Relaxed structures: amorphous SiO2/HfO2 with an oxide layer of 75% Ti and 25% Nd

Each slab has the added oxide between SiO2 below and HfO2 above. Learned potentials melted, quenched and relaxed it. DFT then relaxed only its middle, for up to 12 steps.

A slab (Hf24Nd2O111Si24Ti6), relaxed in r2SCAN:
167
Lattice="10.5 0 0 0 10.5 0 0 0 29" pbc="T T F"
O 7.487 4.775 5.173
O 4.785 4.361 5.283
O 6.222 2.207 5.446
O 2.153 3.563 5.642
O 9.976 4.324 5.607
O 9.567 6.902 5.638
Si 6.265 3.812 5.732
O 0.274 1.742 5.932
Si 8.825 5.439 5.936
O 1.538 8.068 5.859
O 9.984 9.557 6.027
O 6.051 10.086 6.005
O 8.296 1.01 6.099
Si 0.625 3.317 6.177
Si 3.409 4.463 6.165
O 2.889 5.972 6.187
O 4.306 8.141 6.262
Si 6.728 1.001 6.429
Si 10.488 8.053 6.376
Si 9.77 0.587 6.52
Si 2.859 7.511 6.627
Si 5.507 8.925 7.009
O 6.395 3.799 7.352
O 8.242 5.737 7.423
O 6.797 7.999 7.447
O 0.604 3.731 7.731
O 3.838 4.085 7.699
O 0.049 7.833 8.028
O 9.853 0.628 8.127
O 6.477 1.127 8.057
Si 7.15 6.618 8.24
O 2.609 7.785 8.211
O 4.895 9.647 8.327
Si 5.287 4.387 8.361
O 5.663 5.964 8.428
Si 1.358 8.148 9.086
Si 5.458 0.411 9.177
Si 0.304 4.497 9.154
O 1.182 9.717 9.418
Si 10.135 10.247 9.482
O 4.163 1.299 9.631
O 9.954 5.876 9.581
O 1.787 4.832 9.68
O 7.671 6.877 9.741
O 5.395 3.83 9.845
O 9.312 8.866 9.821
O 9.957 3.383 9.985
Si 9.191 7.26 10.159
O 1.681 2.075 10.546
O 1.62 7.307 10.453
O 6.253 10.408 10.499
O 9.901 0.782 10.684
Si 3.223 1.665 10.924
Si 2.187 5.82 10.91
Si 0.123 2.205 10.959
O 3.775 5.568 11.16
Si 4.76 4.236 11.311
O 3.828 2.959 11.701
O 9.343 7.182 11.768
O 3.189 0.384 11.889
Nd 8.271 4.431 12.125
Si 6.404 10.016 12.096
O 1.324 5.38 12.188
O 10.038 2.804 12.324
O 6.021 4.391 12.264
O 7.901 9.343 12.311
O 5.39 8.842 12.622
O 6.234 0.878 12.95
Si 8.567 8.016 12.998
Si 2.398 0.107 13.295
O 1.761 9.088 13.262
O 1.152 1.123 13.412
O 7.413 6.881 13.355
O 9.622 5.335 13.699
Si 0.739 5.355 13.698
O 8.144 2.871 14.023
Ti 5.897 7.773 14.045
Hf 10.18 2.148 14.317
O 9.518 8.449 14.257
O 1.078 3.913 14.399
O 3.429 0.303 14.52
Hf 6.254 2.016 14.578
O 1.349 6.57 14.554
Ti 0.978 8.364 14.711
O 4.662 6.673 14.755
O 6.912 8.914 14.987
O 6.039 3.973 15.142
O 9.748 0.469 15.374
Nd 8.361 4.787 15.679
O 7.336 0.951 15.841
O 3.293 4.444 15.909
Ti 5.013 5.242 15.922
Ti 8.296 9.768 15.917
O 1.915 9.177 15.955
O 4.951 1.646 16.197
O 9.941 2.957 16.202
Ti 1.691 3.821 16.218
O 1.755 1.992 16.277
O 6.661 6.228 16.404
Hf 3.034 0.422 16.482
O 9.764 6.368 16.62
Hf 10.204 1.216 17.433
O 9.492 9.623 17.436
O 7.093 9.533 17.476
Hf 6.229 0.928 17.641
O 1.083 4.728 17.741
O 5.044 4.899 17.818
O 4.469 10.258 17.829
O 1.426 0.199 17.98
O 8.204 4.521 17.987
O 8.276 1.39 18.293
Ti 10.136 6.175 18.304
Hf 6.733 6.093 18.407
O 0.824 7.475 18.749
O 3.004 2.663 18.856
O 8.424 7.256 18.899
O 6.155 2.421 19.035
O 5.401 7.423 18.985
O 10.312 2.459 19.085
Hf 8.287 9.23 19.127
Hf 8.266 3.189 19.407
Hf 4.594 3.75 19.401
Hf 1.177 9.275 19.372
Hf 1.395 3.724 19.484
Hf 4.817 9.146 19.485
O 10.046 4.92 19.911
O 6.515 10.142 19.876
O 6.542 4.806 19.986
O 3.001 4.943 20.017
O 2.988 9.786 20.001
O 9.958 10.086 19.951
O 1.25 3.66 21.586
O 4.752 3.657 21.584
O 8.247 3.659 21.583
O 1.254 8.91 21.59
O 4.747 8.908 21.584
O 8.249 8.908 21.587
O 1.249 0.937 21.782
O 4.747 0.936 21.783
O 8.249 0.934 21.781
O 1.25 6.188 21.781
O 4.75 6.185 21.778
O 8.25 6.187 21.781
Hf 2.999 5.073 22.067
Hf 6.499 5.073 22.067
Hf 9.999 5.075 22.068
Hf 2.998 10.322 22.072
Hf 6.497 10.323 22.069
Hf 9.999 10.324 22.071
Hf 1.249 2.41 23.171
Hf 4.749 2.41 23.171
Hf 8.248 2.411 23.168
Hf 1.251 7.659 23.173
Hf 4.75 7.66 23.169
Hf 8.25 7.66 23.172
O 3 3.705 23.543
O 6.499 3.707 23.545
O 9.996 3.707 23.542
O 3.002 8.955 23.549
O 6.497 8.956 23.543
O 9.998 8.956 23.546
O 2.997 1.264 23.598
O 6.499 1.265 23.593
O 9.998 1.265 23.596
O 3.001 6.512 23.593
O 6.5 6.514 23.593
O 10 6.514 23.595

A slab (Hf24Nd2O111Si24Ti6), relaxed in r2SCAN:
167
Lattice="10.5 0 0 0 10.5 0 0 0 29" pbc="T T F"
O 8.751 1.072 5.233
O 0.899 1.515 5.349
O 9.747 3.645 5.44
O 7.981 8.925 5.51
O 6.188 0.344 5.71
O 9.071 6.394 5.717
O 3.649 1.097 5.764
Si 9.928 2.061 5.82
Si 7.746 10.481 5.95
O 7.373 4.471 6.089
Si 8.949 4.845 6.222
Si 2.13 1.106 6.348
Si 8.864 7.868 6.392
O 10.311 8.581 6.471
Si 5.07 1.144 6.563
O 5.533 2.681 6.729
O 1.906 10.106 6.925
Si 6.373 3.944 7.24
O 9.815 1.931 7.449
O 2.064 2.247 7.481
O 8.029 0.079 7.556
O 5.334 5.141 7.58
Si 0.784 9.171 7.608
O 9.45 4.824 7.779
O 8.181 7.773 7.877
O 4.922 0.519 8.063
O 1.421 7.861 8.293
Si 9.256 0.728 8.388
O 7.304 3.575 8.533
O 10.433 10.126 8.62
O 3.167 4.187 8.73
Si 4.35 5.271 8.849
Si 2.384 2.801 8.945
O 3.718 6.763 8.928
Si 8.52 4.539 9.067
O 3.258 9.364 9.246
Si 2.652 7.88 9.31
Si 4.08 0.246 9.42
Si 7.985 7.542 9.463
O 3.24 1.591 9.619
O 8.087 5.951 9.712
O 8.692 1.212 9.795
O 1.406 3.065 10.205
O 9.289 3.749 10.198
O 5.253 4.88 10.17
O 6.544 7.915 10.191
O 9.044 8.43 10.317
O 1.982 7.503 10.701
O 4.778 0.016 10.864
Si 8.935 2.342 10.917
O 10.233 2.012 11.776
O 7.675 2.558 11.849
Si 1.125 2.808 11.8
Si 5.107 4.919 11.792
Si 6.408 7.702 11.802
Si 9.093 8.814 11.914
O 3.503 5.012 11.95
Si 1.656 8.073 12.161
O 5.848 6.277 12.294
O 0.144 8.616 12.33
Si 4.271 9.891 12.278
O 2.767 9.249 12.386
O 8.598 10.264 12.405
O 1.041 4.287 12.525
O 7.888 7.808 12.523
O 5.371 8.702 12.54
O 5.733 3.798 12.768
O 1.995 1.944 12.865
Si 2.287 5.222 12.982
O 1.737 6.737 13.051
Si 7.178 3.168 13.278
O 4.344 0.506 13.43
O 6.955 1.774 14.149
O 8.173 4.112 14.092
Ti 8.378 0.286 14.2
O 10.021 1.337 14.284
Ti 1.24 1.409 14.523
O 2.862 4.914 14.462
O 6.842 9.873 14.668
O 9.296 9.158 14.805
Ti 5.447 0.667 14.874
O 2.743 7.895 15.109
Nd 6.587 7.693 15.247
O 1.361 10.262 15.557
Ti 2.933 6.202 15.744
Nd 9.72 4.706 15.759
O 4.673 9.591 15.803
O 1.328 2.504 15.928
O 4.801 1.752 16.074
O 8.304 6.486 16.139
O 4.772 6.558 16.14
O 1.135 6.123 16.24
Ti 2.985 9.331 16.19
O 8.618 0.565 16.262
Ti 10.042 9.818 16.262
O 9.793 3.072 17.611
O 10.118 8.402 17.558
O 2.927 0.304 17.748
O 6.561 8.123 17.664
O 2.931 8.198 17.714
Hf 1.382 1.873 17.909
O 3.148 2.882 17.941
O 6.645 2.862 17.859
O 3.041 5.689 17.881
O 6.519 0.371 17.969
O 10.307 0.458 17.967
Hf 8.261 1.612 18.093
Hf 4.882 1.74 18.123
O 6.536 5.64 18.096
O 9.965 5.708 18.065
Hf 1.222 6.835 18.208
Hf 4.86 6.845 18.193
Hf 8.206 6.858 18.157
Hf 3.08 4.26 19.432
Hf 6.545 9.497 19.37
Hf 3.005 9.603 19.434
O 1.212 3.156 19.465
Hf 6.599 4.18 19.477
Hf 9.96 4.215 19.46
O 4.779 8.405 19.516
O 8.352 8.405 19.511
Hf 10.113 9.583 19.461
O 1.26 8.368 19.606
O 4.854 3.143 19.679
O 8.331 3.05 19.723
O 4.708 0.417 19.826
O 8.358 0.406 19.805
O 1.378 0.428 19.903
O 1.333 5.645 19.866
O 8.289 5.627 19.911
O 4.713 5.656 19.885
O 3.046 4.501 21.548
O 6.548 4.503 21.546
O 3.048 9.753 21.543
O 6.552 9.752 21.544
O 10.047 9.758 21.546
O 10.055 4.509 21.551
O 3.049 1.779 21.74
O 6.551 1.779 21.74
O 10.05 1.786 21.737
O 3.05 7.028 21.742
O 6.551 7.029 21.741
O 10.051 7.034 21.739
Hf 1.297 0.668 22.026
Hf 4.799 0.666 22.027
Hf 8.302 0.666 22.029
Hf 1.3 5.916 22.034
Hf 4.799 5.915 22.031
Hf 8.302 5.917 22.03
Hf 6.551 3.25 23.129
Hf 3.049 3.25 23.131
Hf 10.051 3.252 23.132
Hf 3.051 8.502 23.128
Hf 6.552 8.501 23.129
Hf 10.051 8.504 23.13
O 1.3 4.545 23.511
O 4.798 4.543 23.504
O 8.297 4.544 23.501
O 1.298 9.796 23.498
O 4.799 9.794 23.5
O 8.298 9.795 23.504
O 1.298 2.102 23.555
O 4.8 2.102 23.554
O 8.302 2.103 23.557
O 1.3 7.356 23.558
O 4.801 7.353 23.554
O 8.302 7.353 23.557

A slab (Hf24Nd2O111Si24Ti6), relaxed in r2SCAN:
167
Lattice="10.5 0 0 0 10.5 0 0 0 30" pbc="T T F"
O 8.5 3.417 5.31
O 6.526 1.433 5.828
Si 7.221 2.867 6.229
O 3.839 0.305 6.397
O 5.876 3.805 6.442
Si 9.366 3.855 6.699
Si 5.399 0.698 6.794
O 0.466 3.497 6.919
O 9.153 5.465 6.851
O 6.089 9.77 7.062
O 1.533 9.385 7.249
Si 2.679 0.043 7.545
O 3.312 3.668 7.542
O 8.234 2.994 7.581
O 7.688 7.738 7.64
O 1.906 1.447 7.777
Si 1.785 3.06 7.844
Si 4.943 3.433 7.753
O 5.182 1.82 7.984
Si 8.811 6.591 7.972
O 10.291 7.312 8.164
Si 6.584 8.789 8.229
Si 1.046 8.331 8.428
O 5.672 4.279 8.932
O 2.461 7.602 8.871
O 5.242 8.067 8.852
O 3.459 9.999 8.891
O 8.081 5.749 9.17
O 1.367 3.552 9.34
O 7.314 9.8 9.278
Si 3.756 8.474 9.423
O 0.505 9.265 9.642
Si 6.7 5.114 9.848
O 3.009 5.289 10.479
O 5.557 6.131 10.495
Si 1.722 4.329 10.704
O 4.097 8.463 10.945
O 0.458 5.287 11.05
Si 7.219 9.696 10.959
O 7.19 4.19 11.12
Si 0.598 9.162 11.277
Si 4.279 5.657 11.401
O 7.339 8.089 11.35
O 10.16 7.864 11.586
O 5.845 10.342 11.585
O 8.351 0.043 11.698
O 0.314 0.106 11.912
O 2.051 3.274 11.904
O 4.756 4.26 12.077
Si 10.453 6.373 12.147
O 1.916 8.651 12.081
O 3.668 1.16 12.315
Si 3.423 8.234 12.37
Si 6.319 4.382 12.498
O 8.901 5.975 12.518
O 3.761 6.664 12.611
Si 7.626 7.064 12.581
Si 4.859 0.151 12.826
Si 9.481 0.559 12.768
O 6.463 5.972 12.881
Si 2.791 2.344 12.993
O 9.38 2.089 13.168
O 0.924 6.21 13.416
O 4.178 9.254 13.371
O 6.644 3.414 13.739
O 7.825 7.953 13.894
O 5.564 0.861 14.118
O 1.719 1.81 14.125
O 3.746 3.144 14.11
O 9.494 10.075 14.084
Nd 9.108 3.99 14.366
Ti 5.327 2.454 14.944
O 7.373 5.452 15.281
Ti 1.002 6.139 15.306
O 9.734 6.377 15.339
O 1.349 4.349 15.434
Ti 7.868 7.169 15.523
Ti 2.276 2.686 15.635
O 2.543 7.3 15.633
Si 9.739 9.956 15.668
O 5.972 7.636 15.894
O 0.714 9.369 16.02
Ti 4.411 6.851 16.084
O 9.363 0.859 16.349
O 3.954 1.89 16.289
O 4.885 5.179 16.363
O 8.694 8.829 16.381
O 6.256 2.718 16.535
O 8.716 3.675 16.528
O 1.361 2.066 17.026
Hf 6.89 4.764 17.127
Hf 1.699 8.383 17.432
O 0.835 6.56 17.498
O 8.059 6.537 17.591
Hf 8.734 2.097 17.718
O 3.808 7.411 17.85
Hf 5.144 1.488 18.076
Ti 8.748 8.13 18.167
O 7.217 0.869 18.298
O 10.322 9.135 18.522
O 2.428 10.003 18.473
O 7.428 3.588 18.71
O 4.866 10.191 18.736
Hf 1.66 1.321 18.812
O 5.83 5.771 18.797
O 3.458 2.393 18.952
Si 4.33 6.371 19.031
O 10.157 1.548 19.096
O 10.342 4.211 19.105
O 3.143 5.263 19.2
O 7.391 8.728 19.207
Hf 0.803 5.909 19.409
O 1.777 7.773 19.742
O 9.62 7.104 19.952
O 5.68 1.858 20.099
Hf 3.604 9.203 20.149
Hf 6.998 0.149 20.187
O 4.604 7.39 20.285
Hf 0.057 8.91 20.544
O 1.565 2.346 20.606
Hf 10.089 3.011 20.635
Hf 6.855 3.387 20.609
Hf 3.202 3.674 20.56
Nd 7.065 6.885 20.602
O 8.263 1.937 20.781
O 1.73 9.999 21.018
O 5.116 4.486 21.085
O 8.47 4.676 21.109
O 1.562 4.837 21.093
O 8.764 9.835 21.059
O 5.248 9.921 21.133
O 3.382 3.377 22.722
O 6.878 3.381 22.725
O 10.384 3.384 22.721
O 3.383 8.629 22.713
O 6.883 8.632 22.718
O 10.383 8.634 22.721
O 3.384 0.655 22.916
O 6.885 0.66 22.91
O 10.384 0.66 22.908
O 3.383 5.903 22.909
O 6.884 5.907 22.912
O 10.382 5.911 22.919
Hf 1.63 4.792 23.204
Hf 5.133 4.788 23.203
Hf 8.634 4.795 23.206
Hf 1.633 10.043 23.2
Hf 5.135 10.042 23.2
Hf 8.634 10.043 23.2
Hf 3.384 2.126 24.306
Hf 6.884 2.126 24.306
Hf 10.385 2.127 24.302
Hf 3.384 7.376 24.297
Hf 6.884 7.379 24.301
Hf 10.384 7.381 24.306
O 1.632 0.977 24.729
O 5.136 0.979 24.727
O 8.635 0.978 24.728
O 1.63 3.419 24.678
O 5.129 3.421 24.682
O 8.635 3.419 24.676
O 1.635 6.23 24.73
O 5.133 6.23 24.723
O 8.631 6.231 24.735
O 1.636 8.671 24.672
O 5.133 8.671 24.671
O 8.633 8.673 24.674

A slab (Hf24Nd2O111Si24Ti6), relaxed in r2SCAN:
167
Lattice="10.5 0 0 0 10.5 0 0 0 29" pbc="T T F"
O 1.021 2.878 5.328
O 8.848 3.365 5.308
O 9.662 0.844 5.458
O 3.728 3.622 5.494
O 1.872 5.429 5.515
O 8.555 5.945 5.537
O 8.934 8.699 5.455
O 5.6 1.878 5.796
Si 10.038 2.383 5.848
O 6.349 4.383 5.79
Si 2.183 3.877 5.923
Si 7.954 4.515 6.054
O 3.03 7.819 6.142
Si 5.149 3.364 6.242
Si 8.817 10.15 6.19
Si 9.135 7.288 6.257
O 4.617 9.996 6.31
O 7.244 10.468 6.307
O 0.26 7.228 6.434
Si 1.817 6.752 6.47
Si 5.798 0.552 6.687
Si 4.233 8.568 6.977
O 5.679 7.827 7.172
O 10.024 2.492 7.476
O 2.139 3.711 7.544
O 8.223 7.359 7.616
O 8.171 4.303 7.669
O 9.385 9.998 7.691
O 4.959 3.397 7.869
O 2.187 6.271 7.981
O 3.081 0.897 8.153
O 5.723 0.973 8.269
Si 6.803 7.678 8.341
Si 9.48 3.697 8.418
O 0.044 4.913 8.52
O 3.749 8.803 8.491
O 1.15 9.013 8.489
Si 4.412 1.914 8.57
Si 1.66 4.864 8.577
Si 2.597 9.906 8.829
Si 10.202 9.527 8.973
O 6.732 9.028 9.279
O 6.474 6.46 9.403
O 10.006 0.349 9.947
O 9.31 3.183 9.953
O 2.201 4.705 10.068
O 9.54 8.512 10.072
O 4.225 2.027 10.167
O 2.713 10.238 10.408
Si 6.429 9.276 10.873
O 4.414 5.825 10.963
Si 5.999 6.299 10.982
Si 3.866 0.689 11.067
Si 9.341 9.849 11.065
O 5.228 10.332 11.225
Si 2.997 5.239 11.384
Si 9.776 3.188 11.524
O 6.056 7.853 11.547
O 7.793 9.946 11.507
O 0.756 2.466 11.782
O 6.771 5.277 11.938
O 10.094 4.758 11.96
O 2.135 6.435 12.167
O 10.447 9.914 12.217
O 3.195 1.311 12.394
O 2.945 3.931 12.354
O 8.654 2.643 12.526
Si 2.14 2.544 12.633
Ti 0.36 6.111 12.799
O 9.738 7.522 12.979
Si 10.389 8.931 13.49
Nd 6.896 3.739 13.604
O 4.274 5.933 14.111
O 1.348 8.659 14.059
O 1.797 2.402 14.227
Hf 2.881 7.353 14.311
O 9.378 9.799 14.405
O 0.922 5.783 14.468
O 6.529 10.004 14.738
O 4.579 3.166 14.889
O 4.231 8.634 14.888
O 8.307 3.27 15.297
Si 8.012 9.648 15.301
Nd 10.093 1.909 15.464
Ti 3.105 2.33 15.656
Hf 4.488 5.022 15.794
O 7.994 8.105 15.79
Ti 5.138 9.741 15.933
O 3.961 0.637 16.028
O 6.426 4.84 16.106
O 8.382 0.449 16.207
O 2.621 6.792 16.179
O 2.662 4.09 16.369
Ti 0.832 5.59 16.386
O 1.63 1.537 16.709
O 10.249 4.231 16.675
Hf 7.914 3.868 17.191
O 10.346 6.888 17.212
O 6.559 9.623 17.464
O 6.768 2.076 17.626
O 9.238 2.132 17.739
Hf 8.2 7.672 17.708
O 4.111 9.099 17.667
O 3.96 2.455 17.812
O 4.297 5.722 17.822
O 1.635 9.168 17.755
Hf 2.748 0.358 17.935
O 9.174 9.411 17.997
Ti 7.965 0.6 18.104
O 8.378 5.684 18.056
Hf 2.708 7.455 18.198
O 1.675 5.535 18.261
Ti 2.933 4.018 18.365
O 6.552 7.505 18.991
O 6.569 4.06 19.083
Hf 5.488 2.267 19.2
O 1.679 3.188 19.199
Hf 10.284 5.881 19.209
Hf 5.453 9.295 19.232
O 1.255 0.561 19.329
Hf 10.469 2.213 19.338
Hf 0.191 9.271 19.29
Hf 5.58 5.753 19.369
O 6.611 0.508 19.546
O 4.057 0.47 19.606
O 1.244 7.525 19.603
O 9.23 7.55 19.736
O 9.215 0.584 19.776
O 9.549 4.035 19.768
O 4.136 4.095 19.821
O 4.078 7.544 19.765
O 5.222 2.292 21.42
O 10.469 2.289 21.401
O 5.22 5.79 21.419
O 10.469 5.784 21.404
O 5.222 9.286 21.419
O 10.47 9.289 21.402
O 2.694 2.288 21.607
O 7.941 2.285 21.604
O 2.695 5.784 21.61
O 7.94 5.786 21.598
O 2.696 9.289 21.609
O 7.941 9.285 21.595
Hf 3.81 0.539 21.902
Hf 9.058 0.535 21.881
Hf 3.812 4.036 21.906
Hf 9.058 4.036 21.883
Hf 3.813 7.537 21.903
Hf 9.06 7.535 21.882
Hf 1.217 2.285 22.991
Hf 6.477 2.284 23.002
Hf 1.221 5.783 22.992
Hf 6.477 5.785 22.999
Hf 1.221 9.286 22.99
Hf 6.479 9.283 22.997
O 2.366 0.536 23.423
O 5.181 0.539 23.374
O 7.625 0.53 23.416
O 10.425 0.541 23.356
O 2.369 4.033 23.427
O 5.183 4.04 23.379
O 7.625 4.037 23.415
O 10.427 4.035 23.357
O 2.367 7.536 23.419
O 5.181 7.537 23.379
O 7.626 7.535 23.413
O 10.428 7.536 23.357

A slab (Hf24Nd2O111Si24Ti6), relaxed in r2SCAN:
167
Lattice="10.5 0 0 0 10.5 0 0 0 29" pbc="T T F"
O 0.058 4.29 5.124
O 0.013 8.662 5.116
O 9.067 2.102 5.233
O 8.322 10.027 5.195
O 1.52 6.485 5.367
O 8.272 7.332 5.39
O 6.614 1.457 5.514
O 2.605 4.09 5.489
O 2.578 8.879 5.456
O 8.034 4.657 5.586
Si 9.26 3.594 5.793
Si 1.286 8.006 5.844
Si 9.034 8.709 5.766
Si 8.101 0.973 5.869
Si 1.323 4.971 5.864
O 4.821 10.1 5.879
O 4.25 2.17 5.973
O 4.728 7.453 6.01
O 4.949 4.838 6.312
Si 3.943 8.838 6.306
Si 5.319 1.043 6.369
Si 3.852 3.66 6.402
Si 8.076 6.075 6.393
Si 5.199 6.271 7.016
O 6.773 6.34 7.277
O 9.481 3.463 7.41
O 9.126 8.83 7.39
O 8.233 0.871 7.492
O 1.112 4.947 7.492
O 9.29 6.03 7.475
O 1.049 8.034 7.457
O 3.565 8.89 7.885
O 5.707 0.946 7.96
O 3.523 3.583 7.962
Si 10.117 4.784 8.114
Si 10.39 8.672 8.393
O 4.507 6.543 8.464
Si 7.152 0.854 8.711
O 1.491 1.993 8.738
O 0.336 10.181 8.77
Si 4.284 8.028 9.045
Si 2.815 2.876 9.246
O 5.822 8.445 9.273
O 7.257 2.289 9.538
Si 1.01 0.757 9.72
O 10.083 4.664 9.672
O 10.106 7.854 9.72
O 7.581 10.208 9.763
O 3.875 1.955 10.017
O 2.291 3.963 10.421
O 2.303 0.177 10.495
O 3.553 7.972 10.472
Si 6.381 9.364 10.488
O 5.234 10.472 10.711
O 10.424 1.168 10.906
Si 7.321 2.757 11.058
Si 9.51 4.723 11.147
Si 3.795 0.669 11.152
O 8.482 5.923 11.37
O 8.823 3.294 11.475
O 6.888 8.361 11.639
O 6.236 3.75 11.703
Nd 9.861 7.854 11.841
Si 1.804 4.192 11.936
Nd 6.26 6.222 12
Si 3.062 8.484 11.952
O 7.299 1.459 12.082
O 0.341 4.95 12.055
O 1.58 7.968 12.227
Ti 9.284 1.015 12.327
O 4.291 1.804 12.389
O 3.512 9.954 12.369
O 9.158 9.865 12.627
O 1.665 2.815 12.8
O 2.78 5.167 12.802
O 3.946 7.441 12.996
Ti 5.762 2.151 13.214
Si 2.886 6.46 13.765
O 7.445 5.688 13.853
O 9.995 1.508 14.056
O 5.682 0.552 14.158
Ti 1.215 2.176 14.434
O 5.292 3.761 14.384
O 7.594 2.696 14.453
O 1.599 6.965 14.65
Ti 7.064 4.427 14.959
O 2.001 0.703 15.173
O 3.718 6.002 15.161
O 2.66 3.353 15.478
Si 6.108 10.335 15.489
O 0.195 3.127 15.774
Ti 4.184 4.219 15.819
O 7.705 0.073 15.887
Hf 8.852 2.051 15.931
O 5.784 8.757 15.856
O 6.125 5.721 16.286
O 8.102 3.94 16.528
Hf 2.146 6.793 16.54
O 5.489 0.643 16.814
Hf 1.744 0.169 17.021
O 10.421 0.891 17.125
Ti 5.589 7.337 17.135
O 5.25 3.302 17.153
Hf 1.45 3.587 17.32
O 0.678 5.623 17.34
O 1.508 8.605 17.284
O 3.092 4.976 17.4
O 3.801 7.58 17.623
O 2.523 1.979 17.821
O 8.106 1.635 17.911
Hf 6.816 4.524 18.047
Hf 7.133 10.344 17.963
O 3.477 10.272 18.246
O 6.798 8.25 18.289
Hf 4.522 1.655 18.373
O 8.364 5.987 18.416
O 10.219 3.243 18.521
O 5.475 5.92 18.677
O 8.904 9.704 18.751
Hf 10.101 5.253 18.994
Hf 9.745 1.157 19.086
Hf 2.583 8.747 19.134
O 5.927 0.513 19.443
Hf 3.691 5.191 19.399
Hf 8.528 7.832 19.489
O 1.062 10.35 19.459
O 4.401 3.298 19.625
O 1.775 4.266 19.607
O 10.404 7.197 19.718
O 7.182 3.835 19.84
O 2.566 6.878 20.068
O 8.311 1.167 20.698
O 0.192 1.851 20.888
O 3.087 9.524 20.937
O 10.304 5.042 21.073
O 8.098 6.177 21.116
O 4.682 5.391 21.233
O 8.271 9.008 21.172
O 5.586 8.765 21.314
Hf 1.475 0.215 21.514
Hf 1.189 3.56 21.478
Hf 6.173 3.873 21.499
Hf 6.615 0.111 21.581
O 5.479 1.951 21.654
Hf 1.081 6.822 21.735
O 0.623 8.791 21.85
O 2.502 2.111 22.005
Hf 6.753 7.295 22.261
Hf 9.173 1.796 22.424
O 7.806 3.291 22.546
O 2.117 5.017 22.484
Hf 8.962 5.104 22.641
Hf 3.961 8.931 22.717
O 6.683 5.367 22.948
O 2.665 7.345 22.943
Hf 9.346 9.075 22.883
O 10.494 0.347 23.034
Hf 3.971 5.604 23.047
O 7.995 0.253 23.09
Hf 4.088 1.702 23.087
O 10.269 3.484 23.067
O 10.045 6.764 23.127
O 5.279 0.012 23.207
O 2.766 10.493 23.247
O 5.05 7.317 23.48
O 4.419 3.652 23.562
O 7.812 8.053 23.654
